Relaxed point defects in PdGeO4Rb2 (P42/m)

Each is one defect in a periodic cell, named by the atoms that it adds and removes. Nearby atoms may have rearranged, and its site needn't be the most stable one. Unless it was free, the lattice is the bulk crystal's, which may come from another functional.

One Rb vacancy (Ge8O32Pd8Rb15, charge -1), loosely relaxed in r2SCAN:
63
Lattice="-10.897 0 0 0 -10.897 0 -5.4485 -5.4485 9.2968" pbc="T T T"
Pd -5.425 -8.156 0.038
Pd -0.027 -8.187 0.034
Rb -8.042 -10.557 0.335
Rb -8.313 -5.801 0.355
O -4.839 -4.11 1.297
O -11.508 -1.334 1.299
O -4.819 -9.56 1.381
O -11.525 -6.776 1.374
O -10.338 -9.395 1.536
O -6.009 -6.943 1.536
O -10.382 -3.982 1.475
O -5.97 -1.455 1.462
Ge -10.919 -10.894 2.296
Ge -5.437 -5.441 2.297
Rb -8.177 -2.712 2.261
Rb -2.73 -2.716 2.314
Ge -5.451 -10.91 2.351
Rb -2.727 -8.159 2.399
Ge -10.907 -5.427 2.353
O -6.952 -10.328 3.108
O -9.414 -6.011 3.122
O -12.37 -10.377 3.173
O -4.002 -5.954 3.194
O -9.573 -11.514 3.279
O -12.248 -4.829 3.34
O -6.798 -4.821 3.26
O -4.124 -11.512 3.352
Rb -10.552 -8.311 4.314
Rb -5.799 -8.031 4.309
Pd -8.148 -10.924 4.614
Pd -8.189 -5.429 4.613
Rb -5.425 -13.653 4.732
Rb -10.92 -13.586 4.731
Pd -13.603 -10.922 4.656
Pd -2.741 -5.418 4.664
O -12.185 -10.287 5.937
O -6.724 -10.32 5.948
O -4.121 -6.066 5.97
O -9.588 -6.021 5.971
O -3.948 -11.5 6.121
O -9.424 -11.433 6.123
O -6.89 -4.914 6.104
O -12.37 -4.843 6.109
Rb -8.164 -8.181 6.831
Rb -8.169 -13.632 6.956
Ge -5.393 -10.916 6.964
Ge -10.875 -10.847 6.98
Rb -13.614 -8.192 6.976
Ge -5.455 -5.502 6.981
Ge -10.939 -5.43 6.967
Rb -13.615 -13.625 7.125
O -10.35 -14.886 7.836
O -5.993 -12.358 7.824
O -10.302 -9.401 7.825
O -6.04 -6.942 7.827
O -4.878 -15.051 7.988
O -11.465 -12.187 7.989
O -4.83 -9.602 8.002
O -11.517 -6.748 7.992
Rb -8.151 -10.887 9.205
Rb -8.19 -5.454 9.208
Pd -5.469 -8.193 9.287
Pd -10.876 -8.149 9.283

One interstitial O atom (Ge8O33Pd8Rb16, charge -2), loosely relaxed in r2SCAN:
65
Lattice="-10.897 0 0 0 -10.897 0 -5.4485 -5.4485 9.2968" pbc="T T T"
Pd -5.45 -8.173 0.139
Pd -0.054 -2.673 0.08
Rb -2.826 -10.943 0.326
Rb -8.245 -5.57 0.292
O -4.794 -4.383 1.135
O -10.365 -9.649 1.163
O -7.128 -10.718 1.306
O -11.5 -6.858 1.319
O -4.775 -9.425 1.505
O -10.364 -4.031 1.456
O -11.512 -1.49 1.604
O -6.112 -7.005 1.656
O -5.306 -1.788 1.66
Rb -8.053 -2.362 1.981
Ge -5.622 -10.921 2.185
Ge -10.872 -10.888 2.325
Ge -10.933 -5.498 2.297
Ge -5.499 -5.482 2.323
Rb -2.714 -8.066 2.378
Rb -2.858 -2.825 2.433
Rb -8.177 -8.615 2.466
O -3.915 -11.241 3.053
O -9.473 -6.141 3.069
O -6.922 -4.714 3.073
O -12.218 -10.192 3.241
O -9.49 -11.383 3.314
O -4.132 -5.978 3.34
O -12.277 -4.968 3.327
O -6.408 -10.779 3.873
Rb -5.362 -8.321 4.534
Pd -8.221 -5.424 4.461
Rb -10.762 -2.807 4.474
Rb -5.505 -13.4 4.569
Pd -2.745 -10.793 4.553
Pd -2.772 -5.475 4.729
Pd -8.161 -10.952 4.833
Rb -10.827 -8.247 4.773
O -4.139 -11.292 5.946
O -9.614 -5.906 5.872
O -6.9 -4.911 5.877
O -9.619 -11.655 6.089
O -12.34 -10.422 6.061
O -4.139 -6.135 6.058
O -12.378 -4.872 6.183
O -7.064 -10.258 6.378
Rb -13.594 -13.409 6.876
Ge -5.545 -5.414 6.879
Rb -8.072 -13.686 7.012
Ge -10.953 -10.952 7.009
Ge -5.465 -10.759 6.977
Rb -13.479 -8.252 7.011
Rb -8.177 -7.899 7.004
Ge -10.877 -5.375 7.015
O -5.019 -14.753 7.568
O -10.331 -9.415 7.642
O -10.282 -14.867 7.907
O -5.951 -12.199 7.884
O -4.859 -9.367 7.907
O -11.31 -6.816 7.946
O -11.565 -12.159 8.141
O -6.064 -6.621 8.074
Rb -13.966 -5.51 8.637
Rb -8.175 -10.915 9.063
Pd -5.446 -13.607 9.183
Pd -10.762 -8.278 9.267

One interstitial O atom (Ge8O33Pd8Rb16, charge -1, atomic moments summing to 0.9 μB), loosely relaxed in r2SCAN:
65
Lattice="-10.897 0 0 0 -10.897 0 -5.4485 -5.4485 9.2968" pbc="T T T"
Pd -5.45 -8.177 0.079
Pd -10.926 -2.681 0.071
Rb -2.719 -10.918 0.212
Rb -8.231 -5.563 0.293
O -4.837 -4.412 1.083
O -10.347 -9.646 1.211
O -4.766 -9.525 1.348
O -11.514 -6.886 1.361
O -10.365 -4.047 1.442
O -7.186 -10.744 1.538
O -11.502 -1.485 1.589
O -6.06 -7.067 1.657
O -5.357 -1.817 1.658
Rb -8.093 -2.458 2.018
Ge -5.505 -10.963 2.153
Ge -10.873 -10.899 2.347
Ge -10.946 -5.495 2.3
Ge -5.49 -5.515 2.303
Rb -2.756 -8.118 2.365
Rb -2.859 -2.835 2.373
Rb -8.219 -8.489 2.514
O -3.919 -11.25 3.059
O -9.494 -6.117 3.105
O -6.918 -4.768 3.065
O -9.489 -11.428 3.329
O -12.198 -10.212 3.302
O -4.12 -5.978 3.331
O -12.291 -4.944 3.312
O -6.58 -10.677 3.717
Rb -5.53 -13.463 4.539
Pd -8.208 -5.437 4.483
Rb -10.785 -2.821 4.51
Pd -2.767 -10.791 4.574
Rb -5.358 -8.29 4.601
Pd -13.653 -5.469 4.721
Pd -8.201 -10.952 4.823
Rb -10.887 -8.188 4.757
O -4.243 -11.323 5.849
O -9.576 -5.936 5.913
O -6.865 -4.929 5.885
O -9.614 -11.617 6.099
O -12.442 -10.496 6.136
O -4.083 -6.118 6.087
O -12.361 -4.869 6.167
O -7.044 -10.284 6.345
Rb -13.587 -13.36 6.85
Ge -5.506 -5.415 6.89
Rb -8.032 -13.668 6.967
Ge -10.967 -10.922 7.005
Ge -5.46 -10.776 6.999
Rb -8.148 -7.937 7.011
Ge -10.858 -5.355 7.001
Rb -13.443 -8.212 7.059
O -4.994 -14.76 7.603
O -10.406 -9.338 7.576
O -10.286 -14.79 7.813
O -5.939 -12.202 7.922
O -4.832 -9.376 7.892
O -11.321 -6.696 8.066
O -6.019 -6.65 8.056
O -11.532 -12.12 8.168
Rb -13.869 -5.385 8.676
Rb -8.187 -10.941 9.064
Pd -5.445 -13.616 9.221
Pd -10.776 -8.268 9.249

One interstitial Rb atom (Ge8O32Pd8Rb17, charge +1), loosely relaxed in r2SCAN:
65
Lattice="-10.897 0 0 0 -10.897 0 -5.4485 -5.4485 9.2968" pbc="T T T"
Pd -5.319 -8.048 0.014
Pd -0.115 -2.732 0.006
Pd -10.768 -8.158 0.052
Rb -8.257 -5.483 0.169
Rb -7.812 -9.407 0.549
O -11.296 -6.584 1.208
O -11.365 -1.156 1.22
O -6.091 -1.179 1.207
O -6.045 -6.753 1.391
O -4.814 -9.354 1.509
O -4.896 -3.915 1.508
O -10.359 -3.795 1.587
O -10.263 -9.188 1.727
Rb -2.615 -7.928 2.187
Ge -10.885 -10.759 2.335
Ge -5.472 -10.807 2.296
Rb -2.634 -2.549 2.277
Ge -5.479 -5.364 2.363
Ge -10.939 -5.281 2.362
Rb -8.11 -2.568 2.519
O -12.49 -10.304 2.961
O -6.957 -10.262 3.135
Rb -8.053 -7.766 3.1
O -12.512 -4.9 3.096
O -6.959 -4.846 3.209
O -4.216 -11.471 3.337
O -9.627 -11.403 3.4
O -4.201 -6.025 3.389
O -9.699 -5.753 3.53
Pd -2.671 -10.914 4.512
Rb -5.444 -13.571 4.65
Rb -11.01 -8.027 4.614
Rb -10.853 -13.594 4.707
Pd -8.136 -10.884 4.678
Rb -5.204 -8.301 4.702
Pd -2.744 -5.472 4.67
Pd -8.155 -5.262 4.791
O -11.916 -10.512 5.617
O -12.166 -4.878 5.928
O -6.664 -10.372 5.968
O -6.638 -4.762 6.04
O -3.79 -11.294 6.153
O -3.899 -6.121 6.206
O -9.252 -11.453 6.262
O -9.313 -5.921 6.284
Rb -13.49 -8.679 6.718
Rb -13.703 -13.69 6.795
Ge -10.828 -10.971 6.933
Rb -8.242 -8.315 6.91
Ge -5.336 -10.96 6.976
Ge -5.377 -5.512 7.021
Ge -10.878 -5.449 6.996
Rb -8.13 -13.694 7.133
O -5.76 -12.531 7.688
O -11.488 -6.965 7.717
O -6.069 -6.981 7.745
O -11.52 -12.341 7.825
O -10.44 -9.567 7.945
O -10.371 -14.966 7.987
O -4.89 -9.608 8.042
O -15.627 -15.215 8.202
Rb -13.971 -6.645 8.897
Rb -8.136 -10.779 9.252
Pd -10.934 -8.137 9.275
Rb -8.181 -5.454 9.269

One interstitial Pd atom (Ge8O32Pd9Rb16, charge +2), loosely relaxed in r2SCAN:
65
Lattice="-10.897 0 0 0 -10.897 0 -5.4485 -5.4485 9.2968" pbc="T T T"
Pd -5.47 -10.892 0
Rb -2.788 -5.495 0.029
Pd -10.789 -2.793 0.005
Pd -5.585 -2.78 0.007
Rb -8.694 -0.246 0.012
O -4.818 -9.642 1.426
O -10.552 -9.459 1.424
O -5.991 -6.858 1.37
O -11.606 -6.818 1.396
O -10.202 -4.096 1.388
O -4.948 -3.997 1.416
O -6.112 -1.242 1.431
O -11.28 -1.457 1.451
Rb -8.231 -8.223 2.056
Rb -2.741 -2.591 2.104
Ge -10.922 -5.444 2.278
Ge -5.477 -5.439 2.305
Ge -10.93 -10.894 2.385
Rb -2.733 -8.196 2.5
Rb -8.208 -2.678 2.512
Ge -5.483 -10.878 2.642
O -12.335 -4.745 3.099
O -12.439 -10.526 3.236
O -9.55 -6.136 3.163
O -4.076 -5.984 3.221
O -6.899 -4.916 3.206
O -9.451 -11.259 3.282
O -6.844 -10.104 3.382
O -4.174 -11.647 3.467
Rb -11.069 -13.389 4.517
Rb -10.742 -8.398 4.5
Pd -8.225 -5.575 4.547
Pd -2.704 -5.327 4.525
Pd -13.668 -11.013 4.766
Pd -8.148 -10.766 4.751
Rb -5.63 -7.939 4.772
Rb -5.303 -2.949 4.799
O -12.215 -4.692 5.84
O -9.547 -6.237 5.903
O -3.954 -5.823 6.04
O -6.941 -5.09 6.032
O -9.454 -11.42 6.11
O -12.278 -10.353 6.052
O -6.806 -10.203 6.117
O -4.019 -11.592 6.209
Ge -10.9 -5.462 6.655
Rb -8.166 -13.666 6.795
Rb -13.641 -8.148 6.781
Ge -5.45 -5.452 6.91
Ge -10.89 -10.894 6.989
Ge -5.444 -10.898 7.015
Rb -13.63 -13.749 7.208
Rb -8.141 -8.119 7.218
O -5.093 -14.889 7.842
O -10.27 -15.098 7.864
O -11.423 -12.336 7.877
O -6.166 -12.247 7.903
O -10.382 -9.474 7.924
O -4.765 -9.523 7.898
O -5.822 -6.885 7.873
O -11.565 -6.696 7.871
Rb -7.687 -16.107 9.284
Pd -10.785 -13.552 9.288
Pd -5.583 -13.551 9.288
Rb -13.58 -10.838 9.262

One interstitial Pd atom (Ge8O32Pd9Rb16, charge +1, atomic moments summing to 1 μB), loosely relaxed in r2SCAN:
65
Lattice="-10.897 0 0 0 -10.897 0 -5.4485 -5.4485 9.2968" pbc="T T T"
Rb -2.878 -5.53 0.035
Pd -10.786 -2.8 0.006
Pd -5.618 -2.789 0.012
Rb -8.673 -0.254 0.015
O -4.77 -9.688 1.444
O -10.549 -9.455 1.415
O -11.621 -6.811 1.391
O -5.986 -6.832 1.427
O -10.187 -4.099 1.384
O -11.281 -1.461 1.444
O -4.941 -4.005 1.48
O -6.141 -1.205 1.451
Rb -8.204 -8.218 2.025
Rb -2.764 -2.577 2.085
Ge -10.925 -5.441 2.269
Ge -10.933 -10.892 2.369
Ge -5.48 -5.431 2.365
Rb -2.753 -8.186 2.501
Rb -8.193 -2.676 2.508
Ge -5.477 -10.877 2.655
O -9.546 -6.13 3.148
O -12.353 -4.749 3.075
O -9.439 -11.238 3.249
O -12.463 -10.544 3.193
O -4.098 -6.016 3.305
O -6.889 -4.869 3.28
O -6.814 -10.06 3.405
O -4.208 -11.693 3.514
Rb -11.072 -13.38 4.487
Rb -10.73 -8.405 4.457
Pd -2.698 -5.321 4.539
Pd -8.234 -5.583 4.562
Pd -8.14 -10.753 4.735
Pd -13.674 -11.019 4.753
Rb -5.645 -7.931 4.806
Rb -5.302 -2.957 4.838
O -12.178 -4.658 5.797
O -9.573 -6.294 5.873
O -9.468 -11.452 6.041
O -12.259 -10.309 5.965
O -6.805 -10.208 6.129
O -3.931 -5.804 6.082
O -6.956 -5.108 6.066
O -4 -11.588 6.234
Ge -10.898 -5.473 6.641
Rb -8.186 -13.662 6.799
Rb -13.623 -8.153 6.776
Ge -10.896 -10.896 6.93
Ge -5.449 -5.453 6.926
Ge -5.438 -10.898 7.025
Rb -13.605 -13.766 7.227
Rb -8.165 -8.129 7.248
O -10.234 -15.145 7.839
O -11.435 -12.323 7.807
O -5.093 -14.885 7.852
O -6.179 -12.241 7.908
O -10.392 -9.495 7.874
O -4.747 -9.526 7.904
O -5.827 -6.89 7.881
O -11.607 -6.662 7.855
Pd -10.916 -16.342 9.296
Rb -7.706 -16.095 9.28
Pd -10.754 -13.545 9.283
Pd -5.589 -13.544 9.289
Rb -13.493 -10.808 9.259

One interstitial Ge atom (Ge9O32Pd8Rb16, charge +2), loosely relaxed in r2SCAN:
65
Lattice="-10.897 0 0 0 -10.897 0 -5.4485 -5.4485 9.2968" pbc="T T T"
Rb -2.469 -10.819 0.042
Ge -6.176 -10.487 0.017
Pd -0.2 -8.102 0.012
Pd -0.035 -2.802 0.012
Pd -5.463 -2.666 0.043
Rb -9.107 -0.376 0.007
Rb -2.763 -5.402 0.084
O -4.862 -9.656 1.343
O -5.932 -6.752 1.337
O -5.936 -1.124 1.303
O -11.626 -6.799 1.423
O -10.238 -4.073 1.378
O -10.619 -9.451 1.476
O -4.898 -3.899 1.474
O -11.365 -1.454 1.491
Rb -8.228 -8.18 1.945
Ge -10.922 -5.427 2.295
Ge -5.457 -5.344 2.323
Rb -2.738 -2.593 2.346
Ge -11.039 -10.885 2.434
Rb -8.184 -2.555 2.449
Rb -2.792 -8.139 2.454
Ge -5.442 -10.844 2.614
O -9.53 -6.134 3.128
O -6.946 -4.852 3.134
O -12.579 -10.483 3.204
O -6.957 -10.196 3.186
O -12.287 -4.759 3.218
O -4.087 -5.911 3.277
O -9.631 -11.282 3.427
O -4.242 -11.585 3.604
Rb -10.762 -8.332 4.411
Pd -8.218 -5.554 4.504
Pd -13.598 -5.345 4.619
Rb -11.035 -13.425 4.679
Pd -8.128 -10.78 4.704
Rb -5.61 -7.937 4.675
Pd -13.649 -10.981 4.825
Rb -5.341 -2.871 4.897
O -6.586 -10.273 5.873
O -9.475 -6.248 5.918
O -6.938 -4.999 5.934
O -12.156 -10.308 5.983
O -12.195 -4.802 5.971
O -4.006 -5.867 6.103
O -9.287 -11.311 6.245
O -3.865 -11.563 6.378
Ge -10.804 -5.504 6.742
Rb -13.55 -8.13 6.847
Rb -8.19 -13.677 6.908
Ge -5.543 -5.453 6.9
Ge -5.39 -10.901 7.016
Ge -10.818 -10.841 6.995
Rb -8.111 -8.307 7.042
Rb -13.631 -13.823 7.304
O -5.195 -14.875 7.827
O -11.36 -12.325 7.82
O -6.177 -12.205 7.918
O -4.826 -9.459 7.882
O -6 -6.851 7.89
O -10.284 -15.183 8.022
O -10.379 -9.442 7.984
O -11.439 -6.627 8.028
Rb -13.548 -10.759 9.248
Pd -10.688 -13.458 9.285

O in place of one Rb atom (Ge8O33Pd8Rb15, charge -1), loosely relaxed in r2SCAN:
64
Lattice="-10.897 0 0 0 -10.897 0 -5.4485 -5.4485 9.2968" pbc="T T T"
Pd -5.397 -8.176 0.046
Pd -0.034 -8.231 0.034
Pd -0.026 -2.772 0.004
Rb -2.777 -0.1 0.098
Rb -8.037 -10.514 0.265
Rb -8.224 -5.799 0.265
O -4.774 -3.959 1.336
O -5.972 -1.362 1.255
O -5.862 -6.773 1.419
O -10.343 -4.095 1.409
O -11.532 -1.49 1.4
O -10.383 -9.55 1.454
O -4.87 -9.486 1.513
O -11.538 -6.898 1.469
Rb -8.125 -2.707 2.207
Ge -10.947 -10.989 2.314
Ge -5.475 -10.949 2.332
Ge -10.918 -5.488 2.303
Ge -5.329 -5.331 2.299
Rb -2.792 -8.186 2.539
Rb -2.678 -2.805 2.542
O -8.759 -7.264 2.72
O -7.032 -10.481 3.044
O -9.202 -5.866 3.01
O -12.43 -10.456 3.13
O -3.819 -5.818 3.084
O -9.631 -11.595 3.339
O -4.179 -11.576 3.359
O -6.641 -4.756 3.353
O -12.04 -4.907 3.517
Rb -6.191 -8.002 3.951
Rb -10.692 -8.329 4.33
Pd -8.174 -10.971 4.615
Pd -2.729 -10.97 4.649
Pd -8.131 -5.34 4.637
Pd -13.609 -5.419 4.697
Rb -10.823 -13.653 4.862
Rb -5.508 -13.601 4.901
O -9.662 -5.961 5.831
O -12.161 -10.36 5.917
O -6.724 -10.32 5.904
O -4.246 -6.039 5.851
O -9.365 -11.497 6.148
O -3.95 -11.473 6.151
O -12.457 -4.87 6.237
O -6.992 -4.916 6.224
Rb -13.701 -8.212 6.794
Rb -8.171 -8.125 6.775
Ge -10.839 -10.907 6.956
Ge -5.413 -10.885 6.961
Ge -10.961 -5.489 6.956
Ge -5.486 -5.5 6.987
Rb -13.631 -13.589 7.11
Rb -8.2 -13.656 7.191
O -10.234 -9.509 7.848
O -11.505 -6.949 7.776
O -4.883 -15.001 7.91
O -11.396 -12.321 7.884
O -5.989 -12.303 7.884
O -6.06 -6.887 7.923
O -10.354 -15.056 7.968
O -4.841 -9.545 7.95
Pd -10.848 -8.169 9.203
Rb -8.155 -10.864 9.256

O in place of one Rb atom (Ge8O33Pd8Rb15, charge -3), loosely relaxed in r2SCAN:
64
Lattice="-10.897 0 0 0 -10.897 0 -5.4485 -5.4485 9.2968" pbc="T T T"
Rb -8.541 -5.505 0.24
Pd -5.538 -8.151 0.274
O -11.144 -6.596 1.072
O -4.826 -4.303 1.195
O -11.58 -1.285 1.311
O -10.279 -9.535 1.418
O -4.85 -9.548 1.532
O -10.789 -3.957 1.543
O -5.992 -1.517 1.456
O -6.232 -7.012 1.767
Rb -8.344 -2.792 2.078
Rb -2.756 -2.774 2.212
Ge -10.926 -10.899 2.347
Rb -2.411 -8.097 2.306
Ge -5.469 -5.513 2.339
Ge -5.492 -10.969 2.368
Ge -11.005 -5.786 2.72
Rb -8.59 -8.096 2.908
O -9.324 -5.179 3.103
O -9.53 -11.571 3.222
O -4.045 -11.539 3.21
O -12.514 -4.884 3.209
O -6.732 -4.648 3.219
O -12.288 -10.375 3.347
O -6.903 -10.4 3.296
O -4.121 -6.117 3.324
O -11.091 -7.196 3.805
Rb -10.9 -2.88 4.398
Pd -8.048 -5.21 4.619
Pd -8.246 -11.034 4.689
Pd -2.771 -11.022 4.659
Rb -5.258 -8.347 4.701
Pd -2.794 -5.438 4.703
Rb -5.371 -2.77 4.686
O -4.195 -11.541 5.947
Rb -12.508 -8.12 5.911
O -6.627 -4.847 5.998
O -9.614 -11.648 6.085
O -6.984 -10.38 6.138
O -12.312 -4.788 6.095
O -3.936 -6.273 6.197
O -9.327 -5.52 6.195
O -12.497 -10.805 6.272
Rb -8.437 -8.049 6.465
Rb -8.213 -13.751 6.988
Ge -5.514 -10.96 6.968
Ge -5.377 -5.602 6.991
Ge -10.878 -5.28 7.005
Rb -13.534 -13.485 7.125
Ge -10.937 -10.996 7.078
O -5.993 -12.493 7.736
O -10.369 -9.422 7.696
O -6.215 -6.945 7.781
O -4.759 -15.133 7.95
O -4.952 -9.596 7.93
O -10.459 -14.782 8.03
O -11.308 -6.726 7.954
O -11.473 -12.086 8.364
Rb -7.911 -10.762 9.232
Rb -13.601 -5.569 9.249
Rb -8.271 -5.507 9.239
Pd -16.292 -13.702 9.254
Pd -10.859 -8.232 9.252
Pd -5.619 -8.216 9.289

O in place of one Rb atom (Ge8O33Pd8Rb15, charge -2, atomic moments summing to 1 μB), loosely relaxed in r2SCAN:
64
Lattice="-10.897 0 0 0 -10.897 0 -5.4485 -5.4485 9.2968" pbc="T T T"
Pd -0.016 -8.265 0.01
Pd -0.014 -2.797 0.018
Pd -5.4 -8.172 0.059
Rb -2.829 -0.174 0.069
Rb -8.02 -10.543 0.277
Rb -8.142 -5.684 0.348
O -11.595 -6.86 1.343
O -5.722 -6.641 1.314
O -4.537 -3.853 1.262
O -11.504 -1.399 1.306
O -5.961 -1.347 1.268
O -10.351 -9.498 1.502
O -10.438 -4.015 1.539
O -4.87 -9.452 1.57
Ge -5.19 -5.208 2.217
Rb -8.134 -2.684 2.244
Ge -10.923 -10.961 2.314
Ge -10.94 -5.527 2.291
Ge -5.463 -10.944 2.356
Rb -2.767 -8.166 2.532
O -8.757 -7.274 2.6
Rb -2.502 -2.808 2.636
O -9.288 -5.964 2.973
O -3.676 -5.742 2.976
O -12.433 -10.457 3.1
O -7.022 -10.465 3.06
O -6.549 -4.708 3.211
O -9.66 -11.602 3.389
O -4.165 -11.611 3.365
O -11.954 -5.027 3.642
Rb -6.245 -7.864 3.816
Rb -10.65 -8.253 4.313
Pd -8.161 -10.965 4.628
Pd -2.716 -10.967 4.631
Pd -13.629 -5.425 4.698
Pd -8.152 -5.278 4.671
Rb -5.51 -13.685 4.931
Rb -10.741 -2.895 4.942
O -4.38 -5.994 5.699
O -12.151 -10.326 5.894
O -6.698 -10.29 5.897
O -9.816 -5.967 5.936
O -3.928 -11.449 6.143
O -9.334 -11.492 6.163
O -12.634 -4.899 6.346
O -6.995 -4.876 6.401
Rb -13.905 -8.246 6.701
Rb -8.164 -8.059 6.712
Ge -10.831 -10.892 6.932
Ge -5.422 -10.942 6.949
Ge -11.132 -5.575 7.027
Ge -5.473 -5.502 7.015
Rb -13.645 -13.531 7.202
Rb -8.327 -13.713 7.298
O -5.989 -12.438 7.749
O -11.352 -12.34 7.831
O -10.24 -9.476 7.808
O -11.77 -7.021 7.837
O -5.955 -7.007 7.832
O -4.757 -15.108 8.012
O -10.51 -15.171 8.082
O -4.863 -9.71 8.085
Rb -8.089 -10.812 9.135
Pd -10.855 -8.153 9.191

Pd in place of one O atom (Ge8O31Pd9Rb16, charge +2), loosely relaxed in r2SCAN:
64
Lattice="-10.897 0 0 0 -10.897 0 -5.4485 -5.4485 9.2968" pbc="T T T"
Pd -5.347 -2.795 0.032
Rb -3.233 -0.267 0.012
Rb -2.619 -5.332 0.131
Pd -10.884 -10.835 0.23
O -10.389 -4.135 1.258
O -5.096 -9.465 1.401
O -6.189 -6.8 1.4
O -4.764 -4.076 1.423
O -11.59 -1.395 1.442
O -5.866 -1.457 1.482
O -11.289 -7.05 1.558
Rb -2.769 -8.272 2.069
Rb -8.217 -2.702 2.123
Rb -8.33 -8.212 2.298
Ge -10.865 -5.486 2.304
Ge -5.461 -5.45 2.294
Ge -5.499 -10.874 2.387
Ge -10.896 -10.902 2.537
Rb -2.795 -2.674 2.63
O -4.04 -6.138 3.112
O -7.026 -10.442 3.184
O -9.412 -5.92 3.208
O -12.288 -4.935 3.196
O -6.781 -4.724 3.228
O -4.047 -11.232 3.329
O -12.268 -10.182 3.336
O -9.598 -11.635 3.445
Rb -5.369 -8.313 4.46
Pd -2.755 -5.558 4.533
Rb -5.66 -13.352 4.569
Pd -8.108 -5.303 4.593
Pd -8.205 -10.99 4.723
Rb -11.029 -7.945 4.702
Pd -13.567 -10.758 4.757
Rb -10.741 -2.914 4.838
O -4.13 -6.144 5.893
O -6.791 -10.364 5.983
O -9.407 -5.865 6.028
O -12.38 -5.093 6.041
O -6.801 -4.639 5.987
O -12.185 -10.189 6.088
O -9.426 -11.57 6.192
O -3.947 -11.401 6.162
Ge -5.461 -5.435 6.747
Rb -13.622 -13.696 6.822
Rb -8.152 -8.168 6.805
Ge -10.881 -5.457 6.911
Ge -10.845 -10.889 7.016
Ge -5.407 -10.827 6.973
Rb -13.551 -8.073 7.075
Rb -8.162 -13.643 7.33
O -10.518 -14.889 7.839
O -4.932 -9.318 7.773
O -11.583 -12.261 7.862
O -11.25 -6.889 7.879
O -6.1 -6.646 7.945
O -4.808 -15.115 8.003
O -5.943 -12.152 8.022
O -10.173 -9.548 7.956
Rb -13.655 -10.898 9.183
Rb -13.118 -16.191 9.256
Pd -16.256 -13.612 9.27
Pd -11.038 -13.548 9.283
Pd -5.574 -8.215 9.271

Pd in place of one O atom (Ge8O31Pd9Rb16, charge +1, atomic moments summing to 1 μB), loosely relaxed in r2SCAN:
64
Lattice="-10.897 0 0 0 -10.897 0 -5.4485 -5.4485 9.2968" pbc="T T T"
Pd -5.574 -8.123 0.012
Pd -5.331 -2.805 0.038
Rb -3.172 -0.303 0.007
Rb -2.583 -5.299 0.179
Pd -10.845 -10.662 0.336
O -10.423 -4.136 1.198
O -5.061 -9.513 1.402
O -6.185 -6.831 1.435
O -4.757 -4.099 1.41
O -5.861 -1.504 1.501
O -11.61 -1.432 1.462
O -11.257 -7.04 1.563
Rb -2.703 -8.313 2.036
Rb -8.228 -2.74 2.138
Rb -8.399 -8.207 2.254
Ge -10.854 -5.468 2.286
Ge -5.443 -5.463 2.298
Ge -5.526 -10.907 2.393
Ge -10.92 -10.969 2.58
Rb -2.818 -2.675 2.676
O -3.971 -6.136 3.044
O -7.121 -10.494 3.067
O -9.359 -5.861 3.148
O -12.232 -4.917 3.26
O -6.717 -4.729 3.287
O -4.132 -11.254 3.425
O -12.312 -10.251 3.37
O -9.669 -11.745 3.534
Rb -5.396 -8.271 4.342
Pd -2.761 -5.574 4.536
Pd -8.101 -5.315 4.6
Rb -5.672 -13.361 4.7
Pd -8.215 -11.005 4.685
Rb -11.025 -7.967 4.653
Pd -13.586 -10.782 4.808
Rb -10.697 -2.984 4.897
O -6.72 -10.289 5.797
O -4.213 -6.175 5.816
O -9.47 -5.901 5.978
O -6.856 -4.676 6.034
O -12.161 -10.21 6.111
O -12.438 -5.166 6.107
O -9.357 -11.553 6.237
O -3.938 -11.367 6.253
Rb -13.548 -13.662 6.787
Rb -8.101 -8.164 6.778
Ge -5.463 -5.424 6.779
Ge -5.451 -10.752 6.94
Ge -10.898 -5.484 6.929
Ge -10.802 -10.888 7.03
Rb -13.565 -8.054 7.033
Rb -8.139 -13.646 7.399
O -4.993 -9.212 7.696
O -4.742 -15.031 7.839
O -10.521 -14.896 7.826
O -11.534 -12.245 7.909
O -10.136 -9.526 7.944
O -11.263 -6.894 7.922
O -6.026 -12.027 7.999
O -6.131 -6.597 7.976
Rb -13.705 -10.913 9.129
Pd -16.221 -13.574 9.204
Pd -5.583 -8.14 9.249
Rb -13.152 -16.201 9.259

Pd in place of one Rb atom (Ge8O32Pd9Rb15, charge +1), relaxed in r2SCAN:
64
Lattice="-10.897 0 0 0 -10.897 0 -5.4485 -5.4485 9.2968" pbc="T T T"
Pd -5.61 -8.199 0.035
Pd -10.737 -8.149 0.029
Pd -10.835 -2.701 0.041
Pd -5.513 -2.741 0.036
Rb -8.127 -5.352 0.142
Rb -8.226 -0.101 0.144
O -4.917 -9.655 1.212
O -11.429 -6.694 1.208
O -4.995 -4.297 1.243
O -11.367 -1.157 1.258
O -10.286 -3.914 1.589
O -6.061 -1.539 1.592
O -10.059 -9.216 1.689
O -6.294 -7.133 1.692
Rb -2.727 -8.17 1.981
Pd -8.183 -8.173 2.179
Ge -5.565 -10.887 2.297
Ge -10.786 -5.461 2.293
Rb -2.74 -2.726 2.307
Ge -10.848 -10.762 2.359
Ge -5.509 -5.583 2.353
Rb -8.175 -2.721 2.651
O -7.082 -10.128 3
O -9.268 -6.213 2.995
O -12.379 -10.228 3.072
O -3.967 -6.095 3.051
O -9.631 -11.447 3.428
O -4.228 -11.381 3.359
O -12.127 -4.964 3.351
O -6.724 -4.901 3.428
Rb -5.429 -8.221 4.497
Rb -10.912 -8.121 4.511
Pd -8.177 -10.796 4.632
Pd -2.709 -10.832 4.595
Pd -8.169 -5.551 4.636
Pd -2.737 -5.514 4.589
Rb -5.336 -13.664 4.813
Rb -11.013 -13.574 4.8
O -12.135 -10.309 5.862
O -6.661 -10.336 5.937
O -4.2 -6.042 5.855
O -9.668 -6.014 5.952
O -3.854 -11.407 6.128
O -12.478 -4.944 6.121
O -9.341 -11.369 6.205
O -7 -4.986 6.209
Rb -8.161 -8.176 6.742
Rb -13.614 -8.174 6.945
Rb -8.169 -13.62 7.013
Ge -5.347 -10.926 6.969
Ge -10.863 -10.821 6.982
Ge -5.471 -5.523 6.975
Ge -10.991 -5.414 6.971
Rb -13.61 -13.62 7.174
O -10.481 -14.772 7.745
O -5.859 -12.465 7.742
O -10.373 -9.316 7.792
O -5.959 -7.023 7.795
O -4.846 -15.136 8.031
O -11.489 -12.095 8.051
O -4.858 -9.633 8.078
O -11.486 -6.696 8.088
Rb -8.111 -10.764 9.129
Rb -8.239 -5.579 9.118
